Relaxed structures from a DFT study of an O vacancy near the interface of amorphous HfO2 on amorphous In3GaZn2O8

They can include metastable forms and reference structures, such as a clean host or a free molecule. Learned potentials proposed many of the starting structures, and made any amorphous part.

A reaction's end (Ga10H2Hf40In30O159Zn20, charge +2), relaxed in r2SCAN:
261
Lattice="11 0 0 0 11 0 0 0 26.6804" pbc="T T T"
O 4.329 5.732 0.334
In 1.723 9.256 0.282
O 5.075 10.996 0.522
O 3.469 8.252 0.736
Ga 0.835 4.08 0.751
O 10.507 5.39 0.907
In 9.627 1.825 0.958
Zn 5.056 1.872 1.064
O 0.403 7.779 1.138
O 6.979 5.294 1.434
Zn 6.904 7.39 1.435
O 7.427 9.637 1.485
O 8.854 7.332 1.598
In 9.622 9.381 1.806
O 0.565 2.613 1.915
O 0.708 10.199 1.932
In 1.861 0.95 2.02
O 1.928 5.029 2.019
In 4.853 9.493 1.968
In 3.652 6.487 2.119
Zn 7.218 0.406 2.255
In 8.868 5.255 2.319
O 3.552 2.165 2.389
Ga 0.728 6.45 2.415
O 9.234 0.397 2.487
O 6.381 2.248 2.528
Zn 5.91 4.104 2.467
O 9.116 3.191 2.748
O 5.379 7.595 2.774
O 3.134 10.407 2.959
Zn 3.006 3.776 3.315
O 2.116 7.316 3.318
O 4.578 5.001 3.488
O 5.802 10.687 3.541
O 10.51 5.872 3.671
In 1.565 9.23 3.743
Zn 4.298 0.888 3.768
Zn 7.745 2.394 3.945
O 10.283 9.071 3.907
In 10.959 3.416 3.955
O 0.685 1.291 4.229
O 7.885 5.615 4.223
In 9.968 0.116 4.517
In 5.771 6.559 4.655
In 9.244 7.357 4.665
O 8.025 0.665 4.947
O 1.84 3.832 4.852
O 7.283 8.063 4.921
In 6.654 9.926 5.316
O 3.523 1.402 5.409
O 7.038 3.067 5.646
O 9.766 3.632 5.637
O 3.863 6.87 5.742
Ga 8.065 4.629 5.823
O 1.878 9.181 5.813
In 1.552 1.387 6.166
In 2.609 5.231 6.206
O 6.29 5.454 6.342
O 4.748 9.716 6.34
O 10.729 0.083 6.516
O 9.889 7.966 6.547
Ga 3.407 8.435 6.563
Ga 4.249 0.445 6.799
Zn 5.468 3.562 6.801
In 7.631 1.425 6.934
Zn 0.312 9.2 6.95
O 7.47 10.351 7.208
O 5.566 1.556 7.393
O 8.778 5.338 7.42
O 0.967 5.543 7.397
O 3.791 4.15 7.483
In 10.515 3.993 7.651
O 2.723 0.433 7.809
O 0.831 2.325 7.924
Ga 9.1 7.088 7.908
O 9.06 2.303 8.101
Zn 6.444 6.007 8.141
O 2.989 8.122 8.389
In 10.337 0.574 8.548
O 7.509 7.566 8.744
O 6.353 4.03 8.775
O 0.546 9.732 8.871
Zn 1.309 6.596 8.956
In 7.035 9.696 9.089
O 10.341 7.01 9.274
Zn 5.396 1.298 9.373
Zn 2.103 2.072 9.355
In 2.654 10.014 9.376
In 4.362 4.417 9.515
O 4.882 10.394 9.626
O 7.254 1.125 9.715
O 9.093 9.995 9.726
In 8.01 3.311 9.761
O 10.024 4.231 9.797
O 5.314 6.375 9.775
O 3.991 2.43 9.911
O 2.663 5.566 10.1
Ga 10.534 8.755 10.25
In 3.644 7.403 10.401
O 10.417 1.188 10.517
O 2.286 0.503 10.741
O 1.314 7.779 10.687
Ga 9.762 5.889 10.785
In 6.986 7.071 11.016
O 6.604 9.114 11.111
In 8.528 0.517 11.234
O 1.625 2.981 11.16
O 7.974 5.237 11.162
O 9.146 7.635 11.362
In 10.583 3.009 11.608
O 3.49 9.085 11.582
Ga 5.1 10.103 11.58
Zn 0.737 0.35 11.836
O 8.456 2.659 11.795
In 3.514 1.92 11.924
In 2.001 4.839 11.994
O 10.926 9.602 12.043
O 4.035 4.057 12.143
O 10.847 5.198 12.175
O 5.437 0.915 12.307
O 5.56 6.773 12.594
In 1.559 8.266 12.712
Zn 8.055 4.253 12.883
O 8.086 10.629 13.023
H 5.828 3.265 13.071
In 9.292 8.748 13.131
O 10.842 1.478 13.161
Ga 4.589 5.396 13.245
O 2.759 6.448 13.26
O 2.674 1.005 13.608
O 5.234 9.812 13.649
O 6.238 3.921 13.654
O 10.883 7.438 13.827
O 1.26 3.915 13.921
Zn 5.946 8.014 14.016
Hf 6.46 0.309 14.145
O 7.83 7.871 14.207
O 9.139 4.627 14.404
Hf 0.009 5.541 14.387
Zn 3.415 10.361 14.374
O 2.299 8.748 14.649
Zn 9.82 0.732 14.729
Hf 1.223 2.038 14.684
H 5.153 1.907 15.061
O 4.373 5.34 15.083
O 8.124 0.369 15.401
Hf 3.138 7.043 15.448
O 0.511 10.962 15.397
O 10.46 2.474 15.646
Zn 8.361 6.775 15.615
O 4.925 8.02 15.684
Hf 5.828 3.988 15.784
O 1.509 5.886 15.868
O 5.841 10.886 16.134
O 2.492 2.379 16.245
O 7.449 2.775 16.249
O 10.018 5.943 16.246
O 6.953 5.487 16.343
O 3.109 10.715 16.302
Hf 9.228 3.862 16.425
Hf 1.341 9.76 16.717
Hf 4.31 1.176 16.955
O 7.628 7.944 17.094
Hf 5.811 8.986 17.216
Hf 7.784 0.922 17.31
O 4.758 3.311 17.258
O 2.49 7.868 17.3
O 10.783 8.299 17.374
O 0.094 4.125 17.604
Hf 0.631 6.425 17.672
O 9.486 10.711 17.675
Hf 1.947 3.327 17.916
O 9.205 2.122 18.213
O 8.582 4.676 18.185
O 5.96 1.291 18.356
Hf 7.078 6.077 18.355
O 5.299 7.467 18.432
Hf 9.04 8.835 18.359
O 4.484 10 18.495
O 7.223 10.063 18.503
O 1.281 10.703 18.488
O 3.357 1.933 18.699
O 2.173 5.176 18.717
O 0.869 2.152 19.135
Hf 10.462 0.591 19.258
O 5.904 4.866 19.255
Hf 10.005 3.71 19.446
Hf 3.598 8.203 19.414
Hf 5.25 3.034 19.468
O 10.661 5.896 19.497
O 8.333 7.218 19.516
O 1.485 7.745 19.749
O 10.006 9.514 20.009
Hf 2.487 0.713 20.129
Hf 5.904 10.745 20.057
O 6.822 2.504 20.526
Hf 1.516 5.8 20.649
O 3.62 6.606 20.647
O 4.511 1.064 20.745
O 9.793 1.974 20.701
O 8.659 4.546 20.704
O 2.703 9.746 20.747
O 5.06 9.074 20.893
O 0.617 0.214 21.021
O 0.443 4.022 21.042
O 4.28 3.718 21.139
Hf 9.287 6.367 21.168
Hf 0.694 9.096 21.216
O 7.341 10.677 21.389
O 2.279 1.962 21.737
O 0.1 7.001 21.883
Hf 7.504 3.518 22.042
Hf 0.283 2.17 22.109
O 8.033 7.629 22.114
Hf 4.388 5.519 22.225
O 6.401 5.224 22.389
O 2.252 5.655 22.532
Hf 3.902 9.153 22.617
Hf 4.148 2.175 22.669
Hf 8.204 9.546 22.688
O 1.962 8.582 22.831
O 10.219 9.412 22.807
O 4.187 0.053 23.125
O 8.841 5.35 23.078
O 6.194 2.378 23.262
O 8.924 2.613 23.287
O 4.803 7.385 23.27
O 4.03 4.073 23.623
O 0.591 0.69 23.736
O 0.45 3.272 23.827
Hf 7.251 6.6 23.821
Hf 1.351 6.88 23.841
O 7.263 8.66 24.278
O 8.617 10.928 24.27
O 3.22 1.857 24.574
Hf 9.733 4.211 24.562
Hf 7.523 1.708 24.697
Hf 10.509 10.254 24.711
O 6.132 0.197 24.93
O 10.927 5.92 24.903
O 3.751 9.206 24.863
O 5.751 5.8 25.007
O 2.803 6.306 25.05
Hf 4.125 0.129 25.274
Hf 1.178 1.896 25.284
O 0.589 8.507 25.252
O 8.044 3.517 25.494
O 8.407 6.269 25.495
Hf 3.859 4.307 25.599
Hf 4.481 7.383 25.609
Hf 7.275 9.891 26.092
O 10.85 0.561 26.222
O 10.598 3.117 26.2
O 9.287 9.149 26.226
O 5.302 3.138 26.337
O 2.167 3.517 26.292
Zn 6.753 4.684 26.309
Hf 10.032 7.118 26.36
O 2.387 0.313 26.518
O 6.038 8.286 26.573
O 7.92 0.965 26.661

A reaction's end (Ga10H2Hf40In30O159Zn20, charge +2), relaxed in r2SCAN:
261
Lattice="11 0 0 0 11 0 0 0 26.6804" pbc="T T T"
O 4.336 5.754 0.311
In 1.721 9.28 0.283
O 5.087 10.996 0.501
Ga 0.841 4.096 0.735
O 3.48 8.279 0.713
O 10.501 5.4 0.879
In 9.635 1.837 0.962
Zn 5.086 1.873 1.071
O 0.399 7.801 1.122
O 6.996 5.307 1.419
Zn 6.909 7.408 1.414
O 7.411 9.661 1.475
O 8.857 7.353 1.581
In 9.633 9.391 1.806
O 0.58 2.628 1.901
O 0.721 10.218 1.931
In 1.871 0.968 2.046
O 1.94 5.058 1.978
In 4.86 9.52 1.981
In 3.669 6.505 2.107
Zn 7.235 0.396 2.334
In 8.883 5.269 2.319
O 3.579 2.168 2.401
Ga 0.742 6.473 2.399
O 9.246 0.401 2.483
O 6.421 2.257 2.517
Zn 5.945 4.11 2.467
O 9.139 3.201 2.748
O 5.389 7.614 2.75
O 3.141 10.419 2.966
Zn 3.032 3.802 3.293
O 2.132 7.342 3.288
O 4.605 5.021 3.461
O 10.521 5.904 3.65
O 5.798 10.698 3.569
Zn 4.288 0.893 3.812
In 1.575 9.242 3.764
O 10.297 9.084 3.902
Zn 7.77 2.42 3.961
In 10.988 3.422 3.966
O 0.707 1.294 4.239
O 7.902 5.622 4.218
In 9.978 0.124 4.528
In 5.781 6.578 4.654
In 9.254 7.37 4.67
O 1.866 3.9 4.807
O 8.033 0.673 4.946
O 7.293 8.087 4.878
In 6.658 9.932 5.354
O 3.522 1.376 5.459
O 9.8 3.658 5.639
O 7.069 3.078 5.661
O 3.872 6.891 5.731
Ga 8.092 4.645 5.832
O 1.889 9.188 5.829
In 1.56 1.31 6.209
In 2.626 5.246 6.213
O 6.318 5.475 6.332
O 4.761 9.706 6.372
O 10.73 0.076 6.526
O 9.901 7.972 6.543
Ga 3.412 8.432 6.612
Zn 5.502 3.568 6.82
Ga 4.263 0.429 6.864
In 7.65 1.43 6.958
Zn 0.326 9.195 6.978
O 7.495 10.358 7.226
O 5.584 1.559 7.409
O 8.811 5.347 7.422
O 1.019 5.556 7.444
O 3.821 4.168 7.476
In 10.564 4.009 7.666
O 2.732 0.373 7.858
O 0.864 2.318 7.933
Ga 9.139 7.091 7.922
O 9.096 2.317 8.095
Zn 6.464 6.031 8.131
O 2.986 8.082 8.427
In 10.354 0.588 8.574
O 7.544 7.578 8.744
O 6.381 4.047 8.763
O 0.544 9.743 8.883
Zn 1.408 6.673 8.982
In 7.05 9.694 9.116
O 10.399 7.03 9.265
Zn 5.424 1.309 9.411
Zn 2.127 2.037 9.38
In 4.375 4.429 9.504
In 2.662 9.943 9.458
O 4.941 10.389 9.618
O 7.287 1.173 9.732
O 5.345 6.379 9.748
In 8.045 3.345 9.753
O 10.056 4.26 9.794
O 9.09 10.032 9.751
O 4.011 2.445 9.914
O 2.71 5.601 10.18
Ga 10.532 8.777 10.264
O 10.46 1.214 10.535
In 3.749 7.351 10.627
O 1.306 7.85 10.744
O 2.307 0.502 10.753
Ga 9.817 5.916 10.78
In 6.99 7.052 11.023
O 6.598 9.067 11.148
O 1.668 2.985 11.179
O 8.009 5.27 11.175
In 8.562 0.577 11.261
O 9.168 7.658 11.329
In 10.637 3.05 11.624
O 3.488 9.126 11.587
Ga 5.112 10.11 11.586
O 8.534 2.729 11.762
Zn 0.763 0.367 11.867
In 3.56 1.916 11.953
In 2.086 4.817 12.061
O 10.855 9.655 12.076
O 4.061 4.022 12.192
O 10.912 5.245 12.165
O 5.403 0.864 12.289
O 5.263 6.74 12.497
In 1.357 8.26 12.792
Zn 8.112 4.304 12.904
O 8.037 10.669 13.03
In 9.148 8.798 13.086
O 10.812 1.484 13.193
Ga 4.977 5.106 13.307
O 2.264 6.409 13.484
O 2.624 0.94 13.591
H 7.62 1.929 13.558
O 5.182 9.795 13.646
H 7.013 2.348 13.736
O 1.262 3.841 13.921
O 6.46 4.191 13.882
O 10.667 7.503 13.94
Zn 5.812 7.977 13.933
O 7.69 7.733 14.032
Hf 6.376 0.338 14.224
Zn 3.349 10.261 14.275
O 9.342 4.558 14.372
Hf 0.124 5.579 14.366
Zn 9.792 0.731 14.749
Hf 1.224 2.003 14.685
O 2.212 8.696 14.715
O 4.354 5.225 15.108
O 5.216 1.969 15.312
O 8.095 0.32 15.434
Zn 8.472 6.793 15.441
Hf 3.094 6.891 15.416
O 0.47 10.916 15.403
O 10.503 2.428 15.744
O 4.877 7.891 15.66
Hf 5.908 3.92 15.83
O 1.542 5.701 15.994
O 5.813 10.664 16.146
O 2.578 2.408 16.23
O 7.234 5.416 16.19
O 3.079 10.611 16.244
O 7.562 2.76 16.326
O 10.06 5.959 16.26
Hf 9.266 3.903 16.396
Hf 1.296 9.664 16.65
Hf 4.271 1.009 16.844
O 7.602 7.817 17.048
Hf 5.781 8.857 17.166
Hf 7.802 0.902 17.321
O 2.466 7.77 17.316
O 10.759 8.271 17.387
O 0.008 4.105 17.685
Hf 0.616 6.407 17.701
O 9.458 10.632 17.693
Hf 1.855 3.315 17.865
O 5.603 4.306 17.983
Hf 7.031 5.966 18.128
O 8.512 4.593 18.245
O 5.939 1.282 18.271
O 9.223 2.017 18.306
O 5.292 7.294 18.426
Hf 8.991 8.756 18.361
O 1.305 10.636 18.447
O 4.458 9.878 18.464
O 7.185 9.959 18.491
O 3.459 2.049 18.572
O 2.155 5.103 18.746
O 0.933 2.05 19.099
Hf 10.475 0.516 19.242
O 8.23 7.105 19.444
Hf 3.559 8.115 19.369
Hf 5.259 2.923 19.488
Hf 9.945 3.644 19.483
O 10.642 5.898 19.517
O 1.486 7.7 19.754
Hf 2.51 0.691 20.011
O 9.986 9.422 20.013
Hf 5.885 10.603 20.009
O 6.914 2.749 20.442
O 4.579 1.076 20.637
O 3.616 6.545 20.643
O 9.849 1.9 20.728
Hf 1.492 5.745 20.658
O 2.736 9.726 20.698
O 8.714 4.552 20.771
O 5.076 8.996 20.888
O 0.678 0.168 20.981
O 0.47 3.958 21.003
O 4.381 3.78 21.094
Hf 9.257 6.406 21.119
Hf 0.711 9.069 21.2
O 7.334 10.707 21.32
O 2.342 1.94 21.637
O 0.079 6.986 21.89
Hf 0.352 2.126 22.084
Hf 7.493 3.623 22.111
O 8.036 7.679 22.089
O 6.378 5.325 22.319
Hf 4.355 5.56 22.284
O 2.22 5.637 22.54
Hf 4.163 2.169 22.645
Hf 3.899 9.168 22.594
Hf 8.221 9.599 22.644
O 1.97 8.574 22.805
O 10.234 9.432 22.787
O 4.223 0.068 23.073
O 8.774 5.362 23.102
O 6.197 2.395 23.216
O 8.911 2.642 23.287
O 4.801 7.418 23.272
O 4.019 4.048 23.604
O 0.633 0.677 23.721
O 0.461 3.252 23.796
Hf 7.231 6.675 23.813
Hf 1.323 6.891 23.836
O 7.268 8.732 24.232
O 8.635 10.973 24.227
O 3.223 1.844 24.529
Hf 9.752 4.196 24.538
Hf 7.532 1.729 24.693
Hf 10.51 10.263 24.698
O 3.744 9.231 24.834
O 6.137 0.23 24.912
O 10.896 5.927 24.884
O 5.726 5.796 24.958
O 2.803 6.317 25.017
O 0.588 8.515 25.237
Hf 4.133 0.141 25.264
Hf 1.192 1.893 25.28
O 8.044 3.552 25.476
O 8.357 6.368 25.497
Hf 3.873 4.319 25.592
Hf 4.467 7.408 25.605
Hf 7.276 9.922 26.087
O 10.862 0.567 26.205
O 10.604 3.12 26.181
O 9.285 9.182 26.213
O 5.302 3.141 26.326
O 2.175 3.526 26.268
Zn 6.761 4.729 26.288
Hf 10.013 7.135 26.354
O 2.402 0.337 26.509
O 6.064 8.281 26.516
O 7.947 0.985 26.626

A reaction's end (Ga10H2Hf40In30O159Zn20, charge +2), relaxed in r2SCAN:
261
Lattice="11 0 0 0 11 0 0 0 26.6804" pbc="T T T"
O 4.332 5.748 0.316
In 1.728 9.285 0.294
O 5.094 10.993 0.505
Ga 0.847 4.103 0.741
O 3.481 8.275 0.718
O 10.502 5.401 0.879
In 9.636 1.844 0.971
Zn 5.083 1.875 1.067
O 0.403 7.801 1.13
O 6.989 5.312 1.43
Zn 6.913 7.413 1.427
O 7.419 9.651 1.484
O 8.861 7.35 1.594
In 9.635 9.392 1.814
O 0.58 2.638 1.906
O 0.723 10.218 1.936
O 1.939 5.056 1.995
In 4.86 9.516 1.984
In 1.863 0.971 2.068
In 3.668 6.498 2.112
Zn 7.239 0.4 2.314
In 8.882 5.263 2.314
O 3.575 2.171 2.391
Ga 0.743 6.474 2.406
O 9.249 0.402 2.487
O 6.407 2.251 2.528
Zn 5.948 4.105 2.476
O 9.129 3.196 2.738
O 5.385 7.611 2.754
O 3.146 10.42 2.965
Zn 3.032 3.794 3.302
O 2.136 7.34 3.293
O 4.6 5.013 3.462
O 5.809 10.694 3.557
O 10.525 5.886 3.651
Zn 4.311 0.901 3.792
In 1.581 9.242 3.763
O 10.3 9.077 3.902
Zn 7.774 2.4 3.964
In 10.984 3.427 3.953
O 0.716 1.29 4.218
O 7.902 5.611 4.21
In 9.984 0.123 4.526
In 5.781 6.569 4.646
In 9.254 7.359 4.66
O 1.865 3.86 4.825
O 7.294 8.074 4.87
O 8.041 0.664 4.951
In 6.666 9.924 5.336
O 3.542 1.38 5.437
O 9.789 3.638 5.62
O 7.062 3.056 5.658
O 3.874 6.868 5.726
Ga 8.079 4.625 5.818
O 1.894 9.16 5.821
In 1.58 1.363 6.181
In 2.626 5.231 6.213
O 6.304 5.45 6.312
O 4.759 9.693 6.34
O 10.766 0.074 6.501
O 9.894 7.972 6.533
Ga 3.419 8.414 6.592
Ga 4.261 0.412 6.841
Zn 5.486 3.538 6.801
In 7.636 1.412 6.974
Zn 0.331 9.181 6.959
O 7.499 10.334 7.207
O 5.573 1.538 7.405
O 8.801 5.337 7.398
O 0.995 5.549 7.409
O 3.808 4.134 7.467
In 10.55 3.997 7.645
O 2.725 0.387 7.829
O 0.876 2.328 7.921
Ga 9.114 7.084 7.896
O 9.103 2.314 8.073
Zn 6.449 6.006 8.107
O 2.986 8.073 8.406
In 10.375 0.585 8.525
O 6.375 4.027 8.736
O 7.518 7.557 8.718
O 0.557 9.73 8.864
Zn 1.348 6.614 8.975
In 7.05 9.662 9.091
O 10.356 7.018 9.249
Zn 5.418 1.259 9.413
Zn 2.128 2.049 9.391
In 2.659 9.961 9.411
In 4.378 4.394 9.494
O 4.923 10.33 9.549
O 7.295 1.152 9.653
In 8.036 3.347 9.737
O 5.332 6.347 9.723
O 9.102 10.007 9.71
O 10.044 4.253 9.774
O 4.027 2.418 9.922
O 2.693 5.549 10.13
Ga 10.541 8.754 10.234
O 10.481 1.221 10.475
In 3.696 7.338 10.482
O 1.281 7.77 10.705
O 2.345 0.489 10.768
Ga 9.782 5.904 10.773
In 6.965 7.023 11.005
O 6.591 9.053 11.128
In 8.581 0.573 11.171
O 1.669 2.977 11.162
O 7.988 5.233 11.164
O 9.131 7.639 11.32
O 3.443 9.072 11.52
Ga 5.061 10.046 11.523
In 10.635 3.058 11.591
O 8.519 2.678 11.743
Zn 0.756 0.362 11.801
In 3.612 1.91 11.969
In 2.072 4.82 12.04
O 10.905 9.625 12.02
O 10.893 5.253 12.138
O 5.457 0.775 12.156
O 4.051 4.03 12.192
O 5.298 6.761 12.479
In 1.435 8.267 12.744
Zn 8.073 4.175 12.904
O 8.204 10.665 12.963
O 10.806 1.47 13.116
In 9.218 8.758 13.068
Ga 4.94 5.152 13.295
O 2.314 6.426 13.451
O 5.1 9.777 13.617
O 2.689 1.074 13.673
O 1.177 3.862 13.86
O 6.443 4.272 13.862
O 10.719 7.517 13.912
Zn 5.801 7.98 13.912
Hf 6.537 0.162 14.046
O 7.696 7.926 14.148
H 6.219 1.946 14.283
Hf 0.099 5.59 14.35
Zn 3.343 10.352 14.32
O 9.27 4.646 14.369
Zn 9.735 0.723 14.623
Hf 1.122 2.025 14.664
O 2.222 8.748 14.703
O 4.358 5.289 15.103
O 8.122 0.243 15.422
Zn 8.455 6.789 15.425
Hf 3.09 6.939 15.403
O 0.424 10.952 15.374
O 10.331 2.433 15.64
O 4.892 7.937 15.661
Hf 5.956 3.934 15.767
H 3.557 2.717 15.988
O 1.509 5.805 15.955
O 4.564 2.449 16.074
O 5.837 10.753 16.117
O 2.188 2.745 16.225
O 7.237 5.434 16.232
O 10.044 5.958 16.271
O 2.973 10.729 16.264
O 7.506 2.744 16.372
Hf 9.233 3.923 16.392
Hf 1.232 9.711 16.648
Hf 4.374 0.72 17.147
O 7.631 7.814 17.069
Hf 5.855 8.826 17.15
Hf 7.842 0.876 17.297
O 2.474 7.834 17.332
O 10.75 8.279 17.39
O 10.986 4.082 17.697
Hf 0.603 6.426 17.689
O 9.488 10.619 17.708
Hf 1.832 3.351 18.019
O 5.641 4.393 18.125
Hf 7.033 5.946 18.174
O 9.222 1.997 18.332
O 8.509 4.583 18.266
O 6.046 1.244 18.419
O 5.29 7.37 18.42
Hf 8.999 8.749 18.389
O 4.477 9.959 18.428
O 7.207 9.949 18.501
O 1.276 10.646 18.474
O 3.431 2.006 18.603
O 2.128 5.198 18.751
O 0.901 2.041 19.196
Hf 10.455 0.511 19.289
Hf 3.53 8.148 19.351
Hf 5.277 2.946 19.5
Hf 9.916 3.637 19.5
O 10.619 5.929 19.521
O 8.212 7.117 19.482
O 1.465 7.737 19.77
Hf 2.49 0.707 20.076
O 9.968 9.428 20.053
Hf 5.945 10.643 20.058
O 6.899 2.774 20.501
O 3.61 6.593 20.631
O 4.573 1.074 20.675
Hf 1.466 5.791 20.669
O 2.736 9.735 20.699
O 9.819 1.913 20.772
O 8.706 4.564 20.791
O 5.081 9.037 20.875
O 0.661 0.17 21.034
O 0.469 3.984 20.998
O 4.353 3.792 21.086
Hf 9.251 6.415 21.133
Hf 0.705 9.08 21.227
O 7.375 10.747 21.365
O 2.331 1.958 21.684
O 0.072 7.003 21.909
Hf 0.334 2.151 22.108
O 8.035 7.689 22.113
Hf 7.502 3.641 22.153
O 6.37 5.335 22.331
Hf 4.347 5.571 22.263
O 2.224 5.668 22.539
Hf 3.909 9.172 22.593
Hf 4.17 2.181 22.657
Hf 8.235 9.602 22.679
O 1.978 8.588 22.815
O 10.238 9.431 22.826
O 4.219 0.072 23.088
O 8.765 5.363 23.124
O 6.199 2.414 23.251
O 8.92 2.649 23.327
O 4.809 7.423 23.268
O 4.018 4.069 23.597
O 0.622 0.698 23.742
O 0.465 3.278 23.811
Hf 7.224 6.68 23.827
Hf 1.328 6.908 23.852
O 7.267 8.735 24.255
O 8.637 10.978 24.261
O 3.236 1.861 24.543
Hf 9.753 4.209 24.567
Hf 7.531 1.738 24.722
Hf 10.515 10.276 24.727
O 3.753 9.23 24.839
O 6.139 0.233 24.92
O 10.898 5.943 24.892
O 5.726 5.8 24.971
O 2.804 6.323 25.025
Hf 4.135 0.143 25.268
Hf 1.2 1.903 25.296
O 0.598 8.529 25.251
O 8.053 3.556 25.515
O 8.358 6.369 25.511
Hf 3.881 4.317 25.588
Hf 4.467 7.409 25.615
Hf 7.272 9.923 26.099
O 10.868 0.578 26.232
O 10.613 3.123 26.191
O 9.289 9.185 26.227
O 5.313 3.137 26.32
O 2.18 3.538 26.275
Zn 6.76 4.737 26.301
Hf 10.014 7.142 26.365
O 2.405 0.34 26.508
O 6.061 8.281 26.53
O 7.937 0.986 26.655
